Relaxed structures: Fd-3m ZnAl2S4(111) on Pmn21 Cu2ZnSiS4(010)

2 cells of ZnAl2S4(111) on 2 of Cu2ZnSiS4(010), with [1-10] along [100]; the film is strained by +3.2% and −0.2% in the plane and −0.7% along its normal. The learned potential PET-MAD placed the film on the substrate, for up to three pairs of terminations. DFT then relaxed up to 6 Å on each side of the interface, with the rest of the substrate held and the rest of the film rigid, and the same atoms of each slab alone.

The interface (32 Al, 24 Cu, 112 S, 12 Si and 28 Zn atoms), relaxed in r2SCAN+rVV10:
208
Lattice="0 7.283 0 -12.1971 0 0 0 0 53.76" pbc="T T F"
S -11.485 1.728 6.692
S -5.386 1.728 6.692
S -11.483 5.562 6.691
S -5.385 5.562 6.691
Cu -9.411 1.819 7.382
Cu -3.312 1.819 7.382
Cu -9.411 5.462 7.385
Cu -3.313 5.462 7.385
S -8.183 0 7.711
S -2.085 0 7.711
Si -12.122 0.003 7.776
Si -6.023 0.003 7.776
Zn -12.063 3.647 7.914
Zn -5.965 3.647 7.914
S -8.345 3.641 8.053
S -2.246 3.641 8.053
S -11.442 0.004 9.826
S -5.343 0.004 9.826
Zn -9.102 0.002 9.872
Zn -3.004 0.002 9.872
S -11.239 3.643 10.095
Si -9.099 3.643 10.054
S -5.14 3.643 10.095
Si -3.001 3.643 10.054
Cu -6.104 1.79 11.01
Cu -0.006 1.79 11.01
Cu -6.105 5.499 11.008
Cu -0.006 5.499 11.008
S -8.369 1.901 11.073
S -2.27 1.901 11.073
S -8.369 5.387 11.072
S -2.27 5.387 11.072
S -11.426 1.729 13.171
S -5.328 1.729 13.171
Cu -9.166 1.84 13.214
Cu -3.067 1.84 13.214
Cu -9.166 5.443 13.214
Cu -3.067 5.443 13.214
S -11.426 5.554 13.171
S -5.328 5.554 13.171
Si -12.152 0 14.217
S -8.194 0 14.153
Si -6.053 0 14.217
S -2.095 0 14.153
Zn -12.16 3.642 14.336
Zn -6.061 3.642 14.336
S -8.395 3.642 14.385
S -2.297 3.642 14.385
S -11.445 0 16.231
S -5.346 0 16.231
Zn -9.11 0 16.28
Zn -3.012 0 16.28
Si -9.103 3.642 16.398
Si -3.004 3.642 16.398
S -11.243 3.642 16.462
S -5.144 3.642 16.462
Cu -6.117 1.802 17.401
Cu -0.018 1.802 17.401
S -8.377 1.912 17.445
S -2.279 1.912 17.445
S -8.377 5.37 17.445
S -2.279 5.37 17.445
Cu -6.117 5.481 17.401
Cu -0.018 5.481 17.401
S -11.464 1.729 19.584
S -5.375 1.728 19.605
Cu -9.218 1.811 19.561
Cu -3.135 1.827 19.555
Cu -9.209 5.447 19.573
Cu -3.119 5.459 19.564
S -11.458 5.557 19.599
S -5.366 5.554 19.6
S -2.104 0.011 20.424
S -8.241 7.278 20.486
S -2.311 3.632 20.627
Si -12.16 0.006 20.674
S -8.46 3.622 20.665
Si -6.12 7.28 20.652
Zn -12.142 3.642 20.797
Zn -6.153 3.645 20.75
Zn -3.095 7.222 22.461
Si -3.039 3.687 22.604
Zn -9.173 7.232 22.623
S -11.5 0.061 22.724
Si -9.098 3.673 22.711
S -5.387 7.228 22.71
S -11.246 3.608 22.924
S -5.17 3.708 22.901
S -2.137 5.381 23.503
S -8.312 1.889 23.602
S -2.309 1.898 23.583
S -8.369 5.372 23.672
Cu -6.034 1.82 23.896
Cu -0.017 1.858 24.135
Cu -6.138 5.448 24.112
Cu -11.851 5.5 24.061
Al -3.929 1.871 25.226
Zn -2.096 5.468 25.865
Zn -8.424 1.86 26.098
S -6.023 1.829 26.268
S -12.114 5.503 26.309
S -9.291 7.138 26.34
S -3.175 0.134 26.437
S -0.049 1.846 26.406
S -9.303 3.844 26.398
S -6.097 5.489 26.399
S -3.186 3.561 26.496
Al -11.19 0.038 27.665
Al -11.197 3.669 27.684
Al -8.242 5.5 27.662
Al -2.01 1.839 27.835
Al -5.175 3.74 27.794
Al -5.172 7.24 27.769
S -4.164 1.84 28.997
S -10.262 5.504 29.021
S -0.97 0.167 29.128
S -10.364 1.847 29.111
S -0.97 3.529 29.129
S -7.104 3.834 29.12
S -4.226 5.495 29.131
S -7.104 7.151 29.112
Zn -8.17 1.849 29.867
Zn -2.01 5.492 29.886
Al -0.009 1.85 30.606
Al -6.108 5.492 30.606
Zn -4.1 1.85 31.34
Zn -10.199 5.492 31.34
S -11.259 0.18 32.086
S -1.905 1.847 32.105
S -11.254 3.519 32.087
S -5.161 3.821 32.086
S -8.004 5.489 32.105
S -5.155 7.161 32.087
S -8.123 1.847 32.196
S -2.024 5.489 32.196
Al -7.122 0.029 33.469
Al -1.026 0.029 33.469
Al -10.173 1.847 33.469
Al -7.125 3.67 33.469
Al -1.023 3.67 33.469
Al -4.075 5.488 33.469
S -0.026 1.849 34.744
S -6.124 5.491 34.744
S -6.244 1.851 34.832
S -0.145 5.493 34.832
S -9.09 0.178 34.851
S -9.089 3.518 34.851
S -2.991 3.819 34.851
S -2.991 7.159 34.851
Zn -4.05 1.849 35.599
Zn -10.149 5.49 35.599
Al -8.141 1.85 36.331
Al -2.042 5.492 36.331
Zn -0.034 1.85 37.065
Zn -6.133 5.492 37.065
S -7.194 0.18 37.812
S -10.037 1.847 37.831
S -7.188 3.519 37.812
S -1.095 3.821 37.812
S -3.938 5.489 37.831
S -1.089 7.161 37.812
S -4.057 1.847 37.921
S -10.156 5.489 37.921
Al -9.158 0.029 39.195
Al -3.056 0.029 39.194
Al -6.108 1.847 39.194
Al -9.155 3.67 39.194
Al -3.059 3.67 39.195
Al -0.009 5.488 39.194
S -8.157 1.849 40.469
S -2.059 5.491 40.469
S -5.024 0.178 40.576
S -2.178 1.851 40.558
S -5.024 3.518 40.576
S -11.122 3.819 40.576
S -8.277 5.493 40.558
S -11.122 7.159 40.576
Zn -12.181 1.849 41.324
Zn -6.083 5.49 41.324
Al -4.075 1.85 42.056
Al -10.173 5.492 42.056
Zn -8.17 1.853 42.749
Zn -1.966 5.492 42.758
S -3.036 0.182 43.485
S -5.968 1.852 43.54
S -3.037 3.518 43.482
S -9.201 3.787 43.509
S -9.202 7.199 43.505
S -12.011 5.492 43.579
S -12.117 1.85 43.664
S -6.042 5.492 43.71
Al -4.915 0.14 44.846
Al -4.912 3.564 44.849
Al -8.242 5.496 44.795
Al -1.931 1.851 45.012
Al -11.146 0.037 45.052
Al -11.146 3.666 45.053
S -4.015 1.85 46.186
S -10.073 5.492 46.216
S -6.969 3.74 46.325
S -3.996 5.489 46.275
Zn -1.578 5.495 46.288
S -6.977 7.251 46.321
S -0.874 0.238 46.398
S -10.331 1.85 46.403
S -0.877 3.466 46.394
Zn -8.216 1.859 46.528
Al -5.971 5.498 47.098

The strained slab of Fd-3m ZnAl2S4(111) alone (32 Al, 64 S and 16 Zn atoms), relaxed in r2SCAN+rVV10:
112
Lattice="0 7.283 0 -12.1971 0 0 0 0 34.56" pbc="T T F"
Al -4.199 1.853 6.508
Zn -1.968 5.495 7.065
S -9.296 3.878 7.209
S -12.051 5.493 7.21
S -9.296 7.11 7.209
S -3.196 0.1 7.258
Zn -8.58 1.853 7.349
S -6.176 1.852 7.312
S -3.195 3.605 7.258
S -0.107 1.852 7.383
S -6.151 5.493 7.412
Al -11.228 0.032 8.555
Al -11.228 3.672 8.555
Al -8.237 5.493 8.589
Al -1.929 1.852 8.808
Al -5.251 3.782 8.752
Al -5.252 7.205 8.752
S -4.125 1.852 9.893
S -10.249 5.494 9.943
S -10.357 1.852 10.031
S -0.974 0.148 10.098
S -0.974 3.555 10.099
S -7.131 3.826 10.118
S -4.202 5.493 10.069
S -7.131 7.16 10.118
Zn -8.195 1.852 10.848
Zn -2.003 5.493 10.861
Al -0.001 1.852 11.555
Al -6.1 5.494 11.555
Zn -4.092 1.853 12.289
Zn -10.19 5.494 12.289
S -11.251 0.182 13.035
S -11.246 3.522 13.036
S -5.153 3.823 13.035
S -5.147 7.163 13.036
S -8.115 1.849 13.145
S -1.897 1.849 13.055
S -7.996 5.491 13.055
S -2.016 5.491 13.145
Al -7.114 0.031 14.418
Al -1.018 0.031 14.418
Al -10.165 1.849 14.418
Al -7.117 3.672 14.418
Al -1.015 3.672 14.418
Al -4.067 5.49 14.418
S -0.018 1.852 15.693
S -6.116 5.493 15.693
S -9.081 0.18 15.8
S -6.236 1.853 15.781
S -9.081 3.52 15.8
S -2.983 3.821 15.8
S -0.137 5.495 15.781
S -2.983 7.162 15.8
Zn -4.042 1.851 16.548
Zn -10.14 5.492 16.548
Al -8.133 1.852 17.28
Al -2.034 5.494 17.28
Zn -0.026 1.853 18.015
Zn -6.125 5.494 18.015
S -7.186 0.182 18.761
S -10.029 1.849 18.78
S -7.18 3.522 18.762
S -1.087 3.823 18.761
S -3.93 5.491 18.78
S -1.081 7.163 18.762
S -4.049 1.849 18.87
S -10.147 5.491 18.87
Al -9.149 0.031 20.144
Al -3.048 0.031 20.143
Al -6.1 1.849 20.144
Al -9.147 3.672 20.143
Al -3.051 3.672 20.144
Al -0.001 5.49 20.144
S -8.149 1.852 21.418
S -2.051 5.493 21.418
S -5.016 0.18 21.526
S -2.17 1.853 21.507
S -5.016 3.52 21.525
S -11.114 3.821 21.526
S -8.269 5.495 21.507
S -11.114 7.162 21.525
Zn -12.173 1.851 22.273
Zn -6.075 5.492 22.273
Al -4.067 1.852 23.006
Al -10.165 5.494 23.006
Zn -8.162 1.855 23.698
Zn -1.958 5.495 23.707
S -3.028 0.184 24.434
S -3.029 3.52 24.431
S -5.96 1.854 24.489
S -9.193 3.789 24.458
S -12.003 5.495 24.528
S -9.194 7.201 24.455
S -12.109 1.852 24.613
S -6.034 5.494 24.66
Al -8.234 5.498 25.744
Al -4.907 0.142 25.795
Al -4.904 3.566 25.798
Al -11.137 0.039 26.001
Al -1.923 1.853 25.962
Al -11.138 3.668 26.002
S -4.007 1.852 27.136
S -10.064 5.494 27.165
S -3.988 5.491 27.224
Zn -1.57 5.497 27.237
S -0.866 0.24 27.347
S -0.869 3.468 27.343
S -6.961 3.742 27.274
S -6.969 7.253 27.27
S -10.323 1.852 27.353
Zn -8.208 1.861 27.477
Al -5.963 5.5 28.047
